Relaxed surfaces of ZnIn2Ga2TeAs4 (P1)

Miller indices refer to the conventional cell with roughly a = 7.3 Å, b = 7.3 Å, c = 5.9 Å, alpha = 65.9°, beta = 65.9°, gamma = 80.4°. A slab's termination, or an adsorbate's site, needn't be the most stable one. Unless it was free, the lattice is the bulk crystal's, which may come from another functional.

A (3-10) slab (20 As, 10 Ga, 10 In, 5 Te and 5 Zn atoms), relaxed in r2SCAN+rVV10 with the first 10 atoms held:
50
Lattice="5.9191 0 0 0.0504 20.8853 0 0 0 22.9295" pbc="T T F"
Te 1.407 10.477 11.341
Ga 0.184 16.691 11.346
As 1.465 6.405 11.379
Ga 5.806 8.251 11.423
Zn 5.782 12.71 11.449
In 5.863 0.023 11.483
As 1.624 2.071 11.46
As 1.412 14.601 11.53
As 1.473 18.741 11.533
In 0.094 4.205 11.588
As 1.702 6.191 7.017
As 1.645 14.71 6.989
Te 1.479 18.816 7.017
As 1.687 2.088 7.143
As 1.819 10.391 7.055
Ga 0.63 4.176 7.681
In 0.444 12.495 7.743
Zn 0.292 0.253 7.777
In 0.404 8.293 7.769
Ga 0.378 16.563 7.769
Ga 3.087 10.396 9.153
As 4.389 0.141 9.307
Ga 2.825 2.01 9.293
Te 4.379 4.228 9.26
Zn 2.738 6.418 9.254
In 2.919 14.589 9.335
As 4.327 8.31 9.449
As 4.406 12.441 9.439
As 4.56 16.679 9.421
In 3.037 18.847 9.42
As 4.35 12.642 13.424
Te 4.356 16.77 13.449
Ga 3.053 2.106 13.493
As 4.554 8.327 13.531
As 4.363 4.141 13.626
In 2.84 6.293 13.646
Ga 2.819 14.535 13.569
Zn 2.739 18.974 13.64
As 4.321 20.87 13.583
In 3.003 10.425 13.762
Zn 0.269 4.447 15.143
Ga 0.28 20.799 15.064
Ga 0.437 8.298 15.166
In 0.343 12.521 15.164
In 0.6 16.778 15.283
Te 1.511 2.124 15.688
As 1.845 14.573 15.821
As 1.531 6.318 15.937
As 1.522 10.327 15.943
As 1.663 19.039 15.879

A (10-2) slab (20 As, 10 Ga, 10 In, 5 Te and 5 Zn atoms), relaxed in r2SCAN+rVV10 with the first 10 atoms held:
50
Lattice="7.2448 0 0 2.4856 16.9935 0 0 0 22.9945" pbc="T T F"
As 1.29 5.875 11.385
In 6.068 6.768 11.447
Ga 3.762 10.26 11.359
As 3.681 12.704 11.369
Te 3.649 2.66 11.493
Zn 1.053 3.461 11.463
In 6.133 16.797 11.496
As 6.018 9.386 11.575
Ga 8.667 13.562 11.636
As 8.643 16.02 11.576
As 6.262 9.399 6.943
As 3.769 12.951 7.014
As 8.569 16.216 7.042
As 3.923 2.473 7.141
Te 1.344 6.134 7.161
In 4.004 10.452 7.678
Ga 8.956 13.927 7.684
In 1.626 3.43 7.827
Zn 6.172 7.159 7.757
Ga 4.004 0.143 7.857
Ga 4.893 3.451 9.18
Zn 4.626 13.586 9.241
As 4.82 5.895 9.281
In 7.241 9.961 9.308
As 4.931 16.025 9.301
In 2.482 16.962 9.317
Te 7.274 12.841 9.422
As 7.143 2.574 9.51
Ga 2.55 6.768 9.478
As 2.531 9.236 9.494
Ga 0.057 0.032 13.522
As 7.214 2.48 13.451
As 7.342 12.595 13.459
As 4.949 5.81 13.646
In 2.434 6.595 13.642
Te 2.463 9.446 13.58
In 4.897 13.558 13.596
Zn 7.064 10.157 13.657
As 4.829 16.185 13.679
Ga 4.963 3.35 13.857
Zn 3.814 0.384 15.143
In 1.549 3.579 15.208
Ga 6.404 7.009 15.154
In 8.959 13.546 15.223
Ga 4.255 10.409 15.282
As 6.286 9.32 15.848
Te 8.638 16.273 15.827
As 3.873 2.639 15.898
As 1.246 6.077 15.94
As 4.027 12.695 15.993

A (101) slab (12 As, 6 Ga, 6 In, 3 Te and 3 Zn atoms), relaxed in r2SCAN+rVV10 with the first 12 atoms held:
30
Lattice="7.2413 0 0 -1.247 7.1366 0 0 0 28.5871" pbc="T T F"
Zn 4.791 1.83 11.439
Te 4.692 4.447 12.159
Ga 2.19 5.392 12.603
As 3.68 0.591 13.232
In 1.188 1.39 13.508
As 1.233 3.903 14.265
In 6.022 4.678 14.676
As 7.129 0.065 15.398
Ga 4.815 0.872 15.38
As 4.646 3.133 16.252
Zn 2.333 3.854 16.428
Te 2.233 6.472 17.149
Te -0.033 2.472 6.994
Ga 5.123 3.383 8.115
As 5.094 5.784 8.053
In 2.785 6.484 8.967
As 3.627 1.889 9.255
In 1.116 2.612 9.51
Ga 6.019 6.019 10.339
As 1.079 5.12 10.407
As -0.13 1.124 11.256
Ga 1.001 0.288 17.564
As 1.191 2.624 18.236
In 5.886 3.314 18.567
As 5.862 5.94 19.13
In 3.442 6.836 19.807
Ga 2.682 3.164 20.093
Zn 0.379 5.631 20.605
As 4.781 2.16 20.668
As 2.416 5.094 21.529

A (100) slab (8 As, 4 Ga, 4 In, 2 Te and 2 Zn atoms), relaxed in r2SCAN+rVV10 with the first 7 atoms held:
20
Lattice="5.9191 0 0 2.9603 6.613 0 0 0 26.9117" pbc="T T F"
As 4.383 5.919 11.333
Ga 3.094 3.915 11.802
As 4.322 1.99 12.635
Zn 2.772 0.169 13.155
Te 7.277 4.629 13.757
Ga 5.757 2.543 14.537
As 1.416 0.777 15.077
Te 4.298 4.671 7.129
As 4.563 0.705 8.291
Ga 3.348 2.746 8.469
In 5.964 5.433 9.223
As 1.541 3.326 10.01
In 5.836 1.279 10.504
In 2.974 5.376 15.912
As 4.512 3.306 16.577
In 2.767 1.395 17.219
As 7.204 5.888 17.937
Ga 6.236 3.679 18.223
Zn 5.894 0.503 19.028
As 1.559 2.126 19.533
